Relaxed structures from a DFT study of interstitial H in amorphous In-Zn oxide (In:Zn = 5:1)

They can include metastable forms and reference structures, such as a clean host or a free molecule. Learned potentials proposed many of the starting structures, and made any amorphous part.

A periodic cell (HIn60O102Zn12, charge -1), relaxed in r2SCAN:
175
Lattice="13.2354 0 0 0 13.2354 0 0 0 13.2354" pbc="T T T"
O 10.935 2.97 0.123
O 3.399 4.285 0.192
In 6.839 6.193 0.449
Zn 0.013 6.306 0.356
O 0.712 11.673 0.426
In 7.571 13.108 0.601
O 8.296 1.848 0.696
In 12.89 3.022 0.805
O 9.047 8.526 0.837
O 4.862 6.872 0.886
O 11.272 10.452 0.91
In 4.069 8.866 1.135
O 5.562 12.836 1.14
O 6.662 4.126 1.16
O 11.219 6.212 1.175
O 0.154 0.997 1.272
O 1.599 6.296 1.339
In 11.157 8.419 1.293
Zn 4.859 3.518 1.436
In 12.081 12.356 1.484
O 3.48 2.066 1.564
O 3.886 10.899 1.587
O 1.613 9.377 1.699
O 6.313 9.37 1.763
Zn 2.438 4.682 1.913
In 1.875 11.391 2.181
O 0.967 3.563 2.404
O 7.847 12.059 2.418
O 10.561 0.08 2.484
In 7.82 2.961 2.486
O 7.029 6.678 2.586
In 8.122 8.517 2.654
In 4.491 0.729 2.808
In 1.629 1.586 2.832
O 11.506 3.563 2.797
In 5.93 11.195 2.796
O 4.142 4.681 2.908
In 1.335 7.621 2.855
In 10.53 5.509 3.001
In 4.993 6.519 3.107
O 3.522 7.981 3.143
O 12.395 8.098 3.057
O 2.619 13.016 3.09
O 13.229 11.771 3.269
O 5.932 2.3 3.418
O 8.762 4.539 3.463
In 10.834 1.768 3.676
O 9.55 7.316 3.759
O 8.724 1.717 3.91
In 9.393 12.183 3.858
O 10.538 10.451 4.037
O 13.069 1.648 4.082
In 12.588 9.962 4.189
In 13.039 3.866 4.296
O 0.994 5.824 4.347
O 7.866 9.698 4.307
O 5.48 12.792 4.291
O 3.131 2.065 4.377
Zn 4.412 3.483 4.448
O 5.099 10.051 4.428
In 7.924 6.068 4.614
O 1.18 8.77 4.66
In 6.997 0.983 4.851
O 11.471 5.39 4.899
In 3.211 9.206 4.9
O 5.917 6.72 5.065
In 12.892 13.064 5.129
O 10.823 0.192 5.214
In 12.705 7.059 5.22
In 9.656 9.115 5.406
In 6.396 8.76 5.539
O 8.117 12.585 5.524
O 3.854 4.799 5.754
O 11.687 8.688 5.906
O 13.069 11.111 5.943
Zn 5.083 11.554 5.897
Zn 2.286 1.892 6.066
O 11.171 2.939 6.097
O 8.27 7.721 6.143
O 0.884 3.458 6.162
In 1.889 5.323 6.24
Zn 10.157 4.556 6.267
O 3.28 10.846 6.259
O 1.225 0.341 6.415
O 6.385 2.289 6.383
O 8.155 4.934 6.408
O 3.971 8.083 6.513
In 10.171 1.219 6.943
In 4.809 6.18 6.982
O 6.526 10.133 7.018
O 0.237 6.389 7.065
In 1.577 11.687 7.138
O 9.825 10.301 7.316
In 7.957 11.647 7.408
In 12.099 10.018 7.532
O 5.616 12.516 7.597
O 3.347 2.031 7.748
In 12.776 2.873 7.724
In 5.243 1.263 7.759
Zn 3.39 9.387 7.827
In 7.21 3.622 7.855
O 10.292 5.705 7.899
In 8.369 6.659 7.9
O 11.992 0.996 7.953
O 2.856 5.681 8.099
O 8.993 0.039 8.188
O 9.165 2.821 8.232
O 6.199 7.193 8.248
O 1.564 9.861 8.249
O 5.312 4.53 8.496
In 12.105 6.358 8.613
O 12.887 11.589 8.626
Zn 6.53 9.176 8.78
O 11.545 8.491 8.942
O 2.756 12.375 8.937
O 1.209 2.891 9.147
In 3.349 3.799 9.087
Zn 4.671 11.78 9.224
O 6.544 1.901 9.303
O 12.085 4.167 9.309
O 4.679 9.811 9.261
O 7.908 5.142 9.362
In 9.648 9.763 9.426
O 7.684 10.763 9.438
In 2.119 1.021 9.519
O 8.42 8.054 9.472
In 9.916 4.272 9.659
In 2.171 6.797 9.715
In 11.761 13.02 9.688
In 8.613 1.356 9.777
H 2.26 8.532 9.889
In 6.035 5.956 10.031
In 1.254 11.071 10.028
O 0.131 6.605 10.265
O 10.464 11.463 10.328
O 3.664 2.143 10.441
O 10.648 1.339 10.463
O 4.287 7.008 10.607
O 0.557 13.188 10.578
O 2.426 4.959 10.773
Zn 5.5 1.222 10.883
In 0.477 4.036 10.862
O 10.569 5.978 10.902
Zn 7.373 11.937 10.918
O 5.413 12.493 10.919
In 12.163 8.239 11.002
In 3.986 9.084 11.109
O 8.862 3.116 11.205
O 13.186 10.015 11.239
In 8.929 7.218 11.408
O 10.194 8.944 11.497
O 8.039 0.422 11.627
O 2.669 10.707 11.626
O 5.889 5.095 11.911
O 7.032 7.713 12.095
O 1.06 2.463 12.293
In 7.187 3.397 12.427
In 10.389 11.019 12.353
O 2.945 0.258 12.516
In 9.978 1.397 12.459
O 5.52 2.155 12.546
In 3.742 6.041 12.454
O 5.227 9.99 12.532
In 0.86 0.28 12.618
In 3.317 2.335 12.606
O 12.796 4.728 12.628
O 2.859 8.126 12.686
O 8.2 11.267 12.674
In 10.609 4.923 12.789
O 8.623 5.517 12.82
In 4.268 11.924 12.795
O 11.213 12.949 12.83
In 1.121 9.609 12.909
O 12.735 8.069 13.053
In 7.225 9.507 13.104

A periodic cell (HIn60O102Zn12, charge -1), relaxed in HSE06:
175
Lattice="13.2354 0 0 0 13.2354 0 0 0 13.2354" pbc="T T T"
O 10.937 2.978 0.104
O 3.41 4.305 0.18
In 6.865 6.203 0.448
Zn 0.015 6.295 0.367
O 0.709 11.672 0.414
In 7.573 13.094 0.604
O 8.29 1.824 0.697
In 12.884 3.008 0.794
O 4.89 6.891 0.873
O 9.084 8.567 0.866
O 11.296 10.435 0.883
O 6.68 4.13 1.135
In 4.059 8.865 1.128
O 5.564 12.831 1.124
O 11.225 6.195 1.194
O 0.14 0.994 1.261
In 11.181 8.414 1.305
Zn 4.867 3.545 1.435
O 1.579 6.307 1.382
In 12.068 12.336 1.475
O 3.484 2.094 1.565
O 3.89 10.89 1.587
O 1.635 9.377 1.665
O 6.34 9.38 1.79
Zn 2.431 4.684 1.899
In 1.869 11.386 2.166
O 0.951 3.556 2.396
O 7.836 12.063 2.423
O 10.586 0.03 2.544
In 7.808 2.945 2.474
O 7.032 6.697 2.587
In 8.166 8.509 2.666
In 4.489 0.733 2.777
In 1.616 1.588 2.836
O 11.487 3.531 2.825
In 5.918 11.2 2.788
O 4.155 4.718 2.894
In 1.336 7.652 2.866
In 10.498 5.462 2.99
O 2.62 13.031 3.021
In 5.01 6.548 3.102
O 3.537 7.987 3.13
O 12.401 8.125 3.082
O 0.005 11.771 3.261
O 5.93 2.28 3.391
O 8.716 4.535 3.443
In 10.823 1.737 3.682
O 9.557 7.267 3.742
O 8.716 1.715 3.894
In 9.377 12.152 3.872
O 13.069 1.645 4.092
O 10.579 10.472 4.091
In 12.619 9.986 4.221
In 13.032 3.859 4.298
O 7.958 9.712 4.298
O 5.461 12.787 4.266
O 3.101 2.074 4.373
Zn 4.343 3.513 4.425
O 0.953 5.847 4.359
O 5.125 10.022 4.436
In 7.934 6.076 4.612
O 1.224 8.843 4.61
In 6.992 0.975 4.829
O 11.446 5.364 4.885
In 3.251 9.168 4.916
O 5.927 6.789 5.071
In 12.879 13.06 5.138
In 12.631 7.043 5.186
O 10.826 0.217 5.251
In 6.511 8.799 5.498
In 9.711 9.185 5.497
O 8.082 12.569 5.503
O 3.824 4.842 5.737
O 11.753 8.721 5.949
Zn 5.101 11.531 5.908
O 13.146 11.128 5.96
Zn 2.264 1.941 6.076
O 8.327 7.726 6.131
O 11.177 2.948 6.17
O 0.867 3.506 6.177
In 1.866 5.389 6.242
Zn 10.156 4.559 6.292
O 3.309 10.793 6.303
O 1.224 0.364 6.391
O 6.413 2.273 6.38
O 8.152 4.952 6.404
O 3.705 7.944 6.546
In 10.194 1.224 6.986
In 4.792 6.192 6.967
O 0.2 6.445 7.047
O 6.473 10.148 6.991
In 1.651 11.745 7.104
O 9.664 10.309 7.309
In 7.949 11.648 7.403
In 12.534 9.84 7.608
O 5.577 12.535 7.603
In 5.256 1.279 7.748
In 12.774 2.881 7.742
O 3.357 2.025 7.753
In 7.214 3.628 7.839
Zn 3.307 9.315 7.847
O 10.29 5.714 7.92
In 8.369 6.674 7.894
O 11.997 1.01 8.004
O 2.816 5.62 8.117
O 8.943 0.076 8.168
O 6.188 7.206 8.228
O 1.447 9.863 8.184
O 9.155 2.838 8.259
O 5.304 4.535 8.47
In 12.112 6.335 8.622
O 12.885 11.596 8.663
Zn 6.506 9.201 8.757
O 11.586 8.486 8.937
O 2.717 12.371 8.934
In 3.341 3.777 9.08
O 1.198 2.869 9.16
O 4.623 9.797 9.244
Zn 4.657 11.769 9.213
O 6.528 1.914 9.298
O 12.091 4.169 9.325
O 7.891 5.153 9.337
In 9.685 9.773 9.363
O 7.666 10.753 9.429
In 2.104 1.02 9.541
O 8.461 8.052 9.46
In 9.899 4.287 9.663
In 2.179 6.759 9.725
In 11.744 13 9.701
In 8.594 1.362 9.78
H 2.306 8.499 9.759
In 6.021 5.941 9.992
In 1.242 11.114 10.039
O 0.139 6.616 10.258
O 10.462 11.438 10.346
O 3.643 2.133 10.444
O 10.613 1.296 10.48
O 4.298 7.005 10.606
O 0.558 13.197 10.619
O 2.428 4.942 10.777
Zn 5.502 1.209 10.884
In 0.489 4.021 10.874
O 10.559 5.961 10.906
Zn 7.356 11.924 10.91
O 5.387 12.48 10.913
In 12.162 8.224 11.011
In 3.99 9.081 11.11
O 8.845 3.124 11.207
O 0.021 9.945 11.201
In 8.939 7.236 11.392
O 10.212 8.933 11.48
O 7.998 0.421 11.611
O 2.675 10.703 11.603
O 5.917 5.123 11.89
O 7.072 7.735 12.129
O 1.078 2.462 12.307
In 7.175 3.41 12.41
In 3.795 6.045 12.448
In 10.342 10.999 12.365
O 2.974 0.263 12.546
In 9.953 1.405 12.462
O 5.512 2.188 12.52
O 5.219 9.976 12.541
In 0.909 0.284 12.646
In 3.329 2.346 12.611
O 12.804 4.718 12.628
O 2.871 8.117 12.668
O 8.173 11.26 12.679
In 10.617 4.934 12.793
O 8.649 5.555 12.825
In 4.275 11.913 12.793
In 1.13 9.596 12.897
O 11.093 12.929 12.888
O 12.735 8.058 13.056
In 7.219 9.509 13.138

A periodic cell (HIn60O102Zn12, charge -1), relaxed in r2SCAN:
175
Lattice="13.2354 0 0 0 13.2354 0 0 0 13.2354" pbc="T T T"
O 3.444 4.301 0.112
O 10.929 3.018 0.182
Zn 0.049 6.235 0.217
In 6.798 6.237 0.402
H 1.125 3.692 0.459
O 0.717 11.694 0.47
In 7.568 13.145 0.6
O 8.324 1.865 0.681
O 4.817 6.91 0.836
O 9.032 8.538 0.834
O 11.306 10.418 0.869
In 12.797 3.163 1.075
O 6.667 4.166 1.106
O 11.201 6.167 1.146
In 4.032 8.887 1.103
O 5.547 12.879 1.118
O 0.125 1.078 1.257
O 1.563 6.278 1.308
In 11.146 8.381 1.269
Zn 4.864 3.547 1.391
O 3.455 2.076 1.5
In 12.075 12.331 1.464
O 3.896 10.913 1.638
O 1.651 9.348 1.693
Zn 2.33 4.576 1.803
O 6.289 9.398 1.778
In 1.876 11.363 2.21
O 10.514 0.009 2.439
In 7.808 2.988 2.444
O 7.792 12.071 2.413
O 6.996 6.678 2.539
In 8.076 8.514 2.638
In 4.463 0.769 2.803
O 11.483 3.556 2.828
O 4.09 4.693 2.819
In 5.878 11.211 2.823
In 1.604 1.603 2.871
O 1.034 3.595 2.858
In 1.34 7.584 2.862
In 10.514 5.519 2.982
O 12.383 8.096 3.04
In 4.954 6.516 3.067
O 2.584 13.032 3.055
O 3.521 8.006 3.167
O 13.205 11.751 3.254
O 5.939 2.325 3.364
O 8.75 4.552 3.439
In 10.789 1.702 3.585
O 9.524 7.327 3.747
In 9.333 12.161 3.846
O 8.71 1.726 3.866
O 12.956 1.588 4.043
O 10.5 10.453 4.022
In 12.556 9.956 4.162
O 7.786 9.692 4.295
O 5.434 12.82 4.295
O 3.219 2 4.35
Zn 4.344 3.527 4.363
O 0.982 5.962 4.368
In 12.929 3.792 4.471
O 5.005 10.145 4.527
In 7.907 6.069 4.594
O 1.171 8.859 4.623
In 6.975 1.005 4.815
O 11.433 5.388 4.898
O 5.919 6.721 5.019
In 3.167 9.215 4.954
In 12.853 13.033 5.076
O 10.777 0.184 5.197
In 12.655 7.069 5.208
In 9.598 9.107 5.356
O 8.065 12.585 5.495
In 6.329 8.767 5.574
O 3.835 4.863 5.651
O 11.639 8.704 5.859
O 13.077 11.121 5.947
Zn 2.349 1.945 6.046
Zn 5.035 11.58 5.955
O 8.235 7.734 6.133
O 11.288 2.966 6.157
O 0.928 3.48 6.198
In 1.883 5.377 6.191
O 1.236 0.398 6.262
Zn 10.174 4.549 6.293
O 6.479 2.282 6.387
O 8.188 4.94 6.388
O 4.1 8.133 6.498
O 3.174 10.747 6.54
In 10.23 1.225 6.935
In 4.834 6.152 6.926
O 6.55 10.151 7.044
O 0.248 6.473 7.057
In 1.572 11.881 7.201
O 9.815 10.344 7.268
In 11.973 10.074 7.447
In 7.949 11.7 7.392
O 3.443 2.155 7.618
O 5.575 12.564 7.594
In 5.272 1.335 7.774
In 12.852 2.797 7.755
In 7.263 3.626 7.842
O 12.07 0.864 7.93
O 10.307 5.755 7.878
In 8.363 6.668 7.88
Zn 3.658 9.346 7.948
O 2.889 5.741 8.022
O 9.04 0.061 8.164
O 9.253 2.849 8.203
O 6.198 7.187 8.21
O 5.329 4.527 8.433
In 12.12 6.399 8.601
O 0.013 11.311 8.568
Zn 6.654 9.2 8.817
O 11.513 8.558 8.9
In 3.329 3.803 8.998
O 2.727 12.385 9.036
O 1.272 2.816 9.084
O 12.136 4.193 9.25
O 6.654 1.922 9.28
O 7.917 5.155 9.345
Zn 4.7 11.856 9.253
O 8.375 8.115 9.424
O 2.313 9.029 9.37
In 9.663 9.788 9.399
O 4.908 9.915 9.358
O 7.787 10.86 9.428
In 9.96 4.328 9.619
In 2.172 6.913 9.6
In 11.853 12.999 9.712
In 8.71 1.381 9.761
In 2.118 1.032 9.955
In 5.977 5.963 9.959
O 0.182 6.801 10.179
In 1.37 10.986 10.165
O 3.85 2.174 10.336
O 10.637 11.427 10.263
O 10.734 1.345 10.462
O 4.199 7.064 10.512
O 2.399 5.008 10.669
O 0.51 13.007 10.668
In 0.515 3.989 10.804
O 10.545 6.084 10.818
Zn 5.627 1.255 10.866
Zn 7.402 11.983 10.918
O 5.465 12.533 10.944
In 12.128 8.282 10.984
In 3.947 9.142 11.065
O 8.956 3.168 11.197
O 13.158 10.039 11.295
In 8.884 7.256 11.364
O 10.15 8.991 11.464
O 8.105 0.461 11.603
O 1.314 2.228 11.749
O 5.869 5.152 11.845
O 2.684 10.736 11.791
O 7.016 7.773 12.081
O 2.971 0.267 12.347
In 10.408 11.028 12.325
In 7.236 3.48 12.377
O 12.67 4.816 12.353
In 3.676 6.082 12.39
In 10.03 1.435 12.465
O 5.604 2.188 12.53
In 3.41 2.353 12.538
O 2.799 8.119 12.608
O 5.195 9.989 12.562
In 0.873 0.304 12.684
In 10.578 4.936 12.702
O 8.588 5.537 12.749
O 8.218 11.297 12.666
In 4.287 11.948 12.813
O 11.206 12.944 12.822
O 12.703 8.027 13.031
In 1.065 9.576 12.954
In 7.205 9.555 13.116

A periodic cell (HIn60O102Zn12, charge -1), relaxed in HSE06:
175
Lattice="13.2354 0 0 0 13.2354 0 0 0 13.2354" pbc="T T T"
O 10.941 3.045 0.115
O 3.401 4.327 0.101
Zn 0.078 6.235 0.217
In 6.829 6.246 0.406
H 0.99 3.766 0.47
O 0.717 11.702 0.472
In 7.575 13.127 0.607
O 8.33 1.831 0.698
O 4.847 6.922 0.828
O 11.325 10.411 0.846
O 9.073 8.571 0.887
In 12.744 3.124 1.122
O 6.671 4.167 1.078
In 4.042 8.893 1.097
O 5.552 12.885 1.098
O 11.201 6.157 1.172
O 0.118 1.075 1.253
In 11.176 8.38 1.277
Zn 4.845 3.594 1.37
O 1.552 6.305 1.352
O 3.45 2.111 1.492
In 12.069 12.312 1.455
O 3.905 10.912 1.646
O 1.681 9.359 1.66
Zn 2.304 4.608 1.846
O 6.309 9.405 1.803
In 1.873 11.359 2.207
In 7.781 2.978 2.429
O 7.779 12.047 2.41
O 7.006 6.686 2.53
O 10.523 13.163 2.498
In 8.095 8.499 2.659
In 4.46 0.793 2.776
O 11.428 3.483 2.836
O 4.102 4.726 2.814
In 5.854 11.224 2.806
In 1.6 1.613 2.87
O 1.008 3.596 2.905
In 1.363 7.635 2.879
In 10.482 5.47 2.967
O 2.587 13.054 2.978
In 4.974 6.541 3.058
O 12.399 8.119 3.054
O 3.562 8.033 3.154
O 13.209 11.741 3.248
O 5.935 2.316 3.347
O 8.707 4.549 3.414
In 10.745 1.637 3.593
O 8.684 1.723 3.845
O 9.526 7.281 3.773
In 9.305 12.087 3.853
O 12.935 1.553 4.026
O 10.516 10.43 4.062
In 12.572 9.957 4.181
O 3.202 2.001 4.341
O 7.838 9.659 4.317
O 5.425 12.837 4.261
Zn 4.293 3.548 4.352
O 1.033 6.074 4.391
In 12.874 3.698 4.5
O 1.244 8.995 4.549
O 5.05 10.16 4.541
In 7.907 6.059 4.604
In 6.974 0.994 4.799
O 11.441 5.332 4.857
In 3.219 9.235 4.949
O 5.938 6.74 5.01
In 12.837 13.009 5.059
O 10.775 0.196 5.238
In 12.614 7.021 5.186
In 9.63 9.065 5.375
O 8.047 12.558 5.477
O 3.813 4.893 5.643
In 6.365 8.778 5.584
O 11.672 8.678 5.867
Zn 5.041 11.603 5.949
Zn 2.329 1.927 6.044
O 13.047 11.124 5.958
O 1.23 0.362 6.226
O 11.308 2.963 6.2
O 0.912 3.476 6.2
In 1.858 5.377 6.186
O 8.251 7.723 6.154
Zn 10.181 4.542 6.315
O 6.5 2.259 6.38
O 8.195 4.93 6.381
O 4.122 8.149 6.491
O 3.178 10.754 6.549
In 4.817 6.165 6.91
In 10.267 1.221 6.981
O 0.179 6.405 7.033
O 6.587 10.155 7.051
In 1.568 11.871 7.194
O 9.84 10.328 7.279
In 7.998 11.681 7.379
In 11.986 10.058 7.457
O 3.457 2.187 7.586
O 5.535 12.582 7.588
In 5.268 1.347 7.753
In 12.854 2.812 7.787
In 7.263 3.616 7.823
O 10.299 5.752 7.889
In 8.356 6.657 7.89
O 12.084 0.879 7.995
O 2.872 5.753 8.007
Zn 3.669 9.35 7.95
O 9.025 0.072 8.153
O 9.249 2.843 8.211
O 6.192 7.166 8.201
O 5.311 4.519 8.408
In 12.108 6.388 8.616
O 0.053 11.27 8.562
Zn 6.67 9.213 8.82
O 11.506 8.563 8.908
In 3.312 3.798 8.98
O 2.704 12.401 9.041
O 1.268 2.797 9.097
Zn 4.686 11.859 9.244
O 6.636 1.921 9.259
O 12.13 4.187 9.267
O 7.894 5.135 9.317
O 8.373 8.112 9.425
O 2.345 9.014 9.385
In 9.677 9.781 9.408
O 4.921 9.916 9.369
O 7.824 10.867 9.423
In 9.939 4.319 9.621
In 2.183 6.906 9.606
In 8.68 1.376 9.759
In 11.848 13.01 9.765
In 5.953 5.931 9.92
In 2.105 1.03 9.977
O 0.188 6.856 10.138
In 1.39 10.991 10.164
O 3.827 2.17 10.323
O 10.676 11.405 10.284
O 10.69 1.325 10.477
O 4.206 7.056 10.518
O 2.392 4.998 10.633
O 0.505 13.009 10.7
In 0.524 3.979 10.819
O 10.506 6.064 10.791
Zn 5.614 1.255 10.859
Zn 7.384 11.975 10.917
O 5.451 12.53 10.94
In 12.147 8.306 10.98
In 3.959 9.14 11.066
O 8.909 3.158 11.179
O 13.209 10.025 11.29
In 8.887 7.264 11.357
O 10.163 8.982 11.461
O 8.076 0.459 11.593
O 1.325 2.23 11.768
O 5.889 5.186 11.829
O 2.703 10.737 11.786
O 7.064 7.796 12.134
In 7.217 3.509 12.35
O 12.668 4.909 12.271
In 10.381 11.026 12.339
O 2.992 0.276 12.369
In 3.721 6.094 12.395
In 9.992 1.453 12.463
O 5.587 2.237 12.495
In 3.411 2.373 12.532
O 2.827 8.118 12.608
O 5.201 9.985 12.574
In 0.917 0.306 12.711
In 10.609 4.976 12.692
O 8.611 5.551 12.748
O 8.206 11.29 12.669
In 4.296 11.944 12.808
In 1.086 9.571 12.945
O 11.112 12.945 12.87
O 12.707 8.03 13.026
In 7.21 9.563 13.158

A periodic cell (HIn60O102Zn12, charge -1), relaxed in r2SCAN:
175
Lattice="13.2354 0 0 0 13.2354 0 0 0 13.2354" pbc="T T T"
In 0.581 9.723 0.052
Zn 0.577 6.341 0.234
O 3.236 4.29 0.254
In 6.805 6.221 0.391
O 0.792 11.794 0.454
In 7.634 13.134 0.634
O 8.292 1.913 0.688
O 4.766 6.935 0.728
In 12.895 3.093 0.768
O 11.603 10.34 0.76
O 9.065 8.714 0.9
O 6.553 4.173 1.14
In 4.217 9.004 1.093
O 5.603 12.892 1.14
O 0.123 1.062 1.234
O 10.893 6.211 1.21
In 11.11 8.317 1.318
Zn 4.747 3.574 1.467
In 12.098 12.411 1.457
O 3.486 2.056 1.554
O 3.889 10.98 1.698
O 6.308 9.434 1.788
Zn 2.259 4.971 1.892
O 1.058 9.543 2.116
In 1.907 11.452 2.236
O 10.482 0.038 2.391
O 0.946 3.647 2.355
O 7.829 12.056 2.446
In 7.73 2.996 2.469
O 6.973 6.717 2.484
In 1.289 7.465 2.692
In 8.076 8.528 2.669
In 4.467 0.745 2.832
In 1.625 1.668 2.778
O 11.45 3.558 2.766
O 3.992 4.799 2.872
In 5.913 11.225 2.893
In 10.458 5.477 3.046
In 4.945 6.592 3
O 3.48 8.076 3.034
O 12.292 7.939 3.085
O 13.165 11.855 3.248
O 2.571 13.085 3.167
O 5.878 2.354 3.438
O 8.662 4.543 3.474
In 10.784 1.737 3.558
O 8.685 1.723 3.849
O 9.458 7.309 3.784
O 10.554 10.387 3.941
In 9.399 12.13 3.853
O 13.023 1.677 4.009
In 12.669 9.898 4.005
O 3.088 2.135 4.334
In 12.988 3.835 4.306
O 0.956 5.693 4.349
O 7.79 9.709 4.325
O 5.443 12.815 4.336
Zn 4.357 3.551 4.38
O 4.988 10.099 4.535
In 7.854 6.057 4.625
O 1.139 8.547 4.657
In 6.993 0.983 4.838
O 11.409 5.341 4.925
In 3.124 9.109 4.918
O 5.863 6.702 4.976
In 12.877 13.059 5.027
O 10.81 0.183 5.13
In 12.691 7.023 5.15
In 9.632 9.057 5.325
O 8.147 12.602 5.525
In 6.321 8.734 5.58
O 3.804 4.748 5.773
O 11.634 8.633 5.848
O 13.091 11.052 5.848
Zn 2.271 1.929 6.027
Zn 5.002 11.456 6.047
O 8.212 7.718 6.138
O 11.179 2.892 6.171
O 0.844 3.425 6.198
O 1.208 0.357 6.283
Zn 10.13 4.499 6.293
In 1.838 5.297 6.268
O 6.409 2.242 6.4
O 8.129 4.912 6.412
O 4.091 8.08 6.482
O 3.125 10.603 6.488
In 10.172 1.153 6.902
In 4.782 6.127 6.951
O 0.216 6.427 7.016
O 6.564 10.116 7.04
In 1.525 11.756 7.082
O 9.836 10.296 7.266
In 11.994 9.995 7.389
In 7.954 11.644 7.398
O 3.347 1.992 7.699
In 12.75 2.771 7.746
O 5.54 12.453 7.656
In 5.247 1.21 7.751
O 12.039 0.801 7.873
In 7.209 3.589 7.866
O 10.267 5.687 7.903
In 8.347 6.629 7.871
Zn 3.609 9.239 7.973
O 2.849 5.747 8.095
O 9.01 0.016 8.175
O 9.182 2.813 8.212
O 6.189 7.158 8.187
O 5.302 4.502 8.471
In 12.093 6.352 8.539
O 0.006 11.231 8.539
Zn 6.672 9.187 8.828
O 2.698 12.327 8.782
O 11.565 8.494 8.919
In 3.324 3.751 8.986
O 1.163 2.783 9.131
O 6.577 1.888 9.266
O 12.08 4.135 9.298
O 4.918 9.824 9.316
O 7.899 5.157 9.38
O 8.394 8.072 9.424
O 2.288 8.939 9.436
In 9.714 9.733 9.4
Zn 4.561 11.762 9.441
In 2.132 0.955 9.488
O 7.835 10.809 9.453
In 9.921 4.265 9.655
In 11.86 12.963 9.66
In 8.651 1.346 9.751
In 2.168 6.835 9.828
In 5.982 5.985 9.945
In 1.381 10.932 10.14
O 0.117 6.565 10.166
O 10.693 11.372 10.262
O 10.712 1.289 10.401
O 3.67 2.066 10.391
O 2.508 4.789 10.639
O 4.247 7.128 10.619
O 0.58 13.084 10.557
In 0.482 4.056 10.831
Zn 5.529 1.295 10.856
O 10.584 5.999 10.888
Zn 7.451 11.973 10.92
In 12.2 8.172 10.998
O 5.559 12.586 10.957
O 8.877 3.079 11.147
In 3.947 9.217 11.1
O 3.159 11.166 11.167
In 8.906 7.184 11.333
O 13.218 9.971 11.318
O 10.208 8.915 11.47
O 8.148 0.439 11.65
O 5.861 5.122 11.823
O 7.093 7.764 12.128
O 1.039 2.485 12.238
O 1.978 6.845 12.177
In 3.841 5.813 12.292
In 10.468 10.973 12.314
In 10.026 1.405 12.396
In 7.246 3.434 12.432
O 5.51 2.275 12.485
H 2.242 7.792 12.542
In 0.863 0.348 12.583
O 2.94 0.317 12.588
In 3.313 2.364 12.574
O 5.281 10.036 12.573
O 12.885 4.836 12.675
O 8.554 5.422 12.721
O 8.312 11.295 12.675
In 10.653 5.003 12.791
In 4.345 12.029 12.786
O 11.233 12.916 12.797
O 2.642 9.042 12.917
O 12.658 7.889 13.089
In 7.281 9.573 13.12
O 10.986 3.01 13.221
